Relaxed surfaces of NbTaC2 (R-3m)

Miller indices refer to the conventional cell with roughly a = 3.2 Å, c = 15.5 Å. A slab's termination, or an adsorbate's site, needn't be the most stable one. Unless it was free, the lattice is the bulk crystal's, which may come from another functional.

A (10-14) slab (8 C, 4 Nb and 4 Ta atoms), relaxed in r2SCAN:
16
Lattice="3.162 0 0 0 6.3268 0 0 0 21.6371" pbc="T T F"
C 0 3.185 7.415
C 0 6.316 7.437
Nb 1.581 1.59 7.612
Ta 1.581 4.747 7.602
C 1.581 4.766 9.631
C 1.581 1.566 9.663
Ta 0 0.011 9.777
Nb 0 3.156 9.774
Ta 1.581 1.575 11.861
Nb 1.581 4.756 11.863
C 0 0.02 11.974
C 0 3.147 12.006
Ta 0 3.165 14.035
Nb 0 6.323 14.025
C 1.581 1.597 14.2
C 1.581 4.728 14.222

A (10-14) slab with H added as an adsorbate (16 C, 1 H, 8 Nb and 8 Ta atoms), relaxed in r2SCAN with the first 16 atoms held:
33
Lattice="6.3239 0 0 0 6.3268 0 0 0 21.6371" pbc="T T F"
C 0 3.185 6.165
C 3.162 3.185 6.165
C 0 6.316 6.187
C 3.162 6.316 6.187
Nb 1.581 1.59 6.362
Nb 4.743 1.59 6.362
Ta 1.581 4.747 6.352
Ta 4.743 4.747 6.352
C 1.581 1.566 8.413
C 4.743 1.566 8.413
C 1.581 4.766 8.381
C 4.743 4.766 8.381
Ta 0 0.011 8.527
Ta 3.162 0.011 8.527
Nb 0 3.156 8.524
Nb 3.162 3.156 8.524
Ta 1.529 1.634 10.631
Ta 4.794 1.634 10.631
Nb 1.513 4.691 10.63
Nb 4.811 4.691 10.63
C 0 0.021 10.729
C 3.162 0.014 10.713
C 0 3.14 10.748
C 3.162 3.149 10.76
Nb 3.162 6.324 12.736
Ta 3.162 3.163 12.8
Nb 0 6.321 12.791
C 1.591 1.586 12.937
C 4.733 1.586 12.937
Ta 0 3.165 12.997
C 1.588 4.734 12.953
C 4.736 4.734 12.953
H 0 3.134 14.804

A (10-14) slab with H added as an adsorbate (16 C, 1 H, 8 Nb and 8 Ta atoms), relaxed in r2SCAN with the first 16 atoms held:
33
Lattice="6.3239 0 0 0 6.3268 0 0 0 21.6371" pbc="T T F"
C 0 3.185 6.165
C 3.162 3.185 6.165
C 0 6.316 6.187
C 3.162 6.316 6.187
Nb 1.581 1.59 6.362
Nb 4.743 1.59 6.362
Ta 1.581 4.747 6.352
Ta 4.743 4.747 6.352
C 1.581 1.566 8.413
C 4.743 1.566 8.413
C 1.581 4.766 8.381
C 4.743 4.766 8.381
Ta 0 0.011 8.527
Ta 3.162 0.011 8.527
Nb 0 3.156 8.524
Nb 3.162 3.156 8.524
Ta 1.627 1.531 10.633
Ta 4.697 1.531 10.633
Nb 1.643 4.804 10.632
Nb 4.681 4.804 10.632
C 0 0.016 10.732
C 3.162 0.025 10.718
C 0 3.151 10.739
C 3.162 3.145 10.767
Nb 0 0.001 12.795
Ta 0 3.165 12.751
Ta 3.162 3.165 12.808
C 1.572 1.607 12.941
C 4.752 1.607 12.941
C 1.575 4.725 12.958
C 4.749 4.725 12.958
Nb 3.162 6.324 12.978
H 3.162 0.026 14.795

A (10-14) slab (16 C, 8 Nb and 8 Ta atoms), relaxed in HSE06+D4 with the first 16 atoms held:
32
Lattice="6.3239 0 0 0 6.3268 0 0 0 21.6371" pbc="T T F"
C 0 3.185 6.165
C 3.162 3.185 6.165
C 0 6.316 6.187
C 3.162 6.316 6.187
Nb 1.581 1.59 6.362
Nb 4.743 1.59 6.362
Ta 1.581 4.747 6.352
Ta 4.743 4.747 6.352
C 1.581 1.566 8.413
C 4.743 1.566 8.413
C 1.581 4.766 8.381
C 4.743 4.766 8.381
Ta 0 0.011 8.527
Ta 3.162 0.011 8.527
Nb 0 3.156 8.524
Nb 3.162 3.156 8.524
Ta 1.581 1.584 10.593
Ta 4.743 1.584 10.593
Nb 1.581 4.745 10.591
Nb 4.743 4.745 10.591
C 0 0.013 10.707
C 3.162 0.013 10.707
C 0 3.151 10.733
C 3.162 3.151 10.733
Nb 0 6.321 12.735
Nb 3.162 6.321 12.735
Ta 0 3.165 12.754
Ta 3.162 3.165 12.754
C 1.581 1.59 12.915
C 4.743 1.59 12.915
C 1.581 4.733 12.93
C 4.743 4.733 12.93

A (10-14) slab with H added as an adsorbate (16 C, 1 H, 8 Nb and 8 Ta atoms), relaxed in HSE06+D4 with the first 16 atoms held:
33
Lattice="6.3239 0 0 0 6.3268 0 0 0 21.6371" pbc="T T F"
C 0 3.185 6.165
C 3.162 3.185 6.165
C 0 6.316 6.187
C 3.162 6.316 6.187
Nb 1.581 1.59 6.362
Nb 4.743 1.59 6.362
Ta 1.581 4.747 6.352
Ta 4.743 4.747 6.352
C 1.581 1.566 8.413
C 4.743 1.566 8.413
C 1.581 4.766 8.381
C 4.743 4.766 8.381
Ta 0 0.011 8.527
Ta 3.162 0.011 8.527
Nb 0 3.156 8.524
Nb 3.162 3.156 8.524
Ta 1.528 1.638 10.607
Ta 4.796 1.638 10.607
Nb 1.51 4.689 10.604
Nb 4.814 4.689 10.604
C 0 0.017 10.702
C 3.162 0.011 10.69
C 0 3.147 10.717
C 3.162 3.155 10.724
Nb 0 6.318 12.743
Nb 3.162 6.325 12.691
Ta 3.162 3.167 12.756
C 1.593 1.58 12.893
C 4.731 1.58 12.893
Ta 0 3.165 12.939
C 1.588 4.741 12.905
C 4.736 4.741 12.905
H 0 3.149 14.747
